Relaxed structures from a DFT study of interstitial H in amorphous In-Ga-Zn oxide (In:Ga:Zn = 1:2:1)

They can include metastable forms and reference structures, such as a clean host or a free molecule. Learned potentials proposed many of the starting structures, and made any amorphous part.

A periodic cell (Ga36In18O99Zn18), relaxed in r2SCAN:
171
Lattice="12.9681 0 0 0 12.9681 0 0 0 12.9681" pbc="T T T"
Ga 5.856 10.782 0.114
In 8.611 12.814 0.112
Ga 1.17 6.389 0.205
Ga 11.448 8.437 0.192
O 2.556 7.727 0.267
Zn 3.427 4.008 0.405
O 5.2 4.946 0.377
O 12.738 5.031 0.375
O 11.61 10.293 0.492
Ga 1.741 1.833 0.647
Ga 8.663 9.739 0.641
O 2.211 12.941 0.584
O 6.86 9.3 0.66
O 9.7 8.191 0.773
In 11.27 1.446 0.987
O 3.684 2.149 0.992
O 12.955 7.74 0.999
O 7.146 11.903 1.105
O 4.714 11.959 1.078
O 7.737 3.627 1.157
Ga 9.167 6.45 1.175
O 2.32 5.33 1.259
O 1.653 10.397 1.527
O 7.403 6.56 1.632
O 9.277 1.111 1.67
Ga 6.516 4.965 1.675
Zn 3.459 6.76 1.703
Ga 12.921 4.21 2.001
O 1.131 2.762 2.108
O 9.333 10.685 2.095
Zn 6.421 8.174 2.243
Ga 0.745 8.97 2.192
O 11.405 3.113 2.254
In 2.991 11.748 2.319
O 12.099 12.742 2.253
Ga 8.037 2.25 2.395
O 10.396 5.88 2.366
Ga 11.159 11.088 2.364
Ga 6.055 12.644 2.404
O 6.383 1.494 2.457
Zn 4.503 1.998 2.755
O 4.618 7.681 2.787
O 12.207 9.657 3.068
O 1.829 7.957 3.3
O 4.231 0.126 3.401
O 6.237 4.687 3.441
O 0.519 4.914 3.646
O 3.695 3.394 3.762
Ga 10.683 2.899 3.941
O 8.831 3.045 3.855
O 7.094 8.834 3.91
O 3.613 10.429 3.896
O 6.638 11.786 3.928
Ga 12.593 0.252 3.995
Ga 3.526 8.579 3.965
In 1.716 3.209 4.129
Ga 10.653 6.121 4.118
In 8.388 10.651 4.094
O 10.601 11.336 4.243
Zn 0.694 6.766 4.306
O 1.294 1.175 4.403
Ga 11.221 9.387 4.635
O 11.262 1.316 4.652
Ga 4.905 4.348 4.693
O 11.8 7.453 4.742
O 11.107 4.439 4.909
O 9.433 8.985 5.006
In 4.865 11.852 5.034
In 7.784 4.388 5.088
O 9.085 6.27 5.123
Ga 7.764 7.707 5.174
O 0.31 11.996 5.28
O 6.075 3.19 5.569
O 6.725 6.153 5.797
O 3.491 8.227 5.757
Zn 10.376 12.656 5.787
Ga 1.661 0.171 5.907
O 4.076 5.224 6.103
O 1.497 3.595 6.258
O 0.843 6.461 6.259
Zn 2.825 10 6.346
O 8.655 11.352 6.261
O 3.076 12.071 6.303
In 12.628 4.606 6.363
O 11.435 9.774 6.454
O 9.235 1.159 6.593
Zn 2.77 6.685 6.645
O 5.665 0.313 6.674
O 1 9.545 6.658
O 5.005 10.471 6.75
O 7.755 8.453 6.904
Ga 9.317 9.603 6.927
Ga 12.801 11.027 6.878
O 8.851 4.084 6.952
In 12.505 7.94 7.106
Ga 5.538 5.811 7.154
Ga 9.989 2.606 7.336
O 11.836 2.803 7.326
In 9.438 6.2 7.295
In 5.533 2.402 7.367
Zn 6.002 9.006 7.441
O 11.534 12.323 7.377
In 7.925 12.912 7.602
O 1.301 0.767 7.652
O 11.49 5.669 7.725
Ga 2.424 3.874 7.833
O 10.303 8.014 7.779
Ga 4.996 11.98 7.827
O 5.194 7.315 8.109
O 5.997 4.408 8.217
O 3.682 2.585 8.299
Ga 0.062 1.947 8.443
O 2.619 5.638 8.404
O 9.244 10.262 8.727
O 0.781 11.21 8.724
O 7.024 1.846 8.756
Zn 10.557 11.763 8.878
O 6.553 12.017 8.914
Ga 2.015 12.535 8.953
In 7.779 3.894 9.087
O 3.736 11.888 9.149
O 9.744 2.966 9.199
O 1.214 3.26 9.207
O 12.805 8.303 9.209
Zn 10.802 4.657 9.289
O 8.984 5.671 9.335
O 5.937 9.457 9.558
O 9.114 12.893 9.563
In 10.396 8.633 9.801
O 12.093 1.296 9.914
Ga 5.434 7.729 9.899
Ga 0.309 9.98 10.005
Ga 2.948 5.963 10.182
In 7.791 10.376 10.259
O 11.424 10.461 10.291
O 1.909 0.679 10.424
In 3.255 2.403 10.385
Zn 12.749 6.766 10.433
Zn 4.764 10.861 10.427
In 6.617 0.632 10.467
O 3.665 7.642 10.502
In 10.056 1.456 10.65
O 12.023 4.911 10.672
O 4.035 4.557 10.774
O 8.575 8.467 10.765
O 6.353 6.572 10.951
Zn 8.354 6.591 11.039
O 4.758 1.199 11.219
O 7.157 3.934 11.155
Zn 0.692 4.007 11.151
Ga 0.251 0.696 11.255
O 1.417 6.008 11.255
O 1.546 9.785 11.347
O 6.433 11.595 11.446
Ga 5.669 4.978 11.536
O 11.423 7.738 11.479
O 12.935 11.929 11.654
O 8.042 1.445 11.803
Ga 3.009 8.788 11.868
Ga 11.145 11.308 11.97
O 2.121 3.061 12.069
O 4.351 10.012 12.102
O 9.14 10.858 12.14
O 10.599 0.116 12.325
O 10.21 2.943 12.267
Ga 8.405 3.394 12.426
Zn 11.05 4.773 12.382
O 9.206 5.497 12.513
O 0.014 1.707 12.767
Zn 1.252 11.23 12.834
Zn 4.1 0.511 12.885
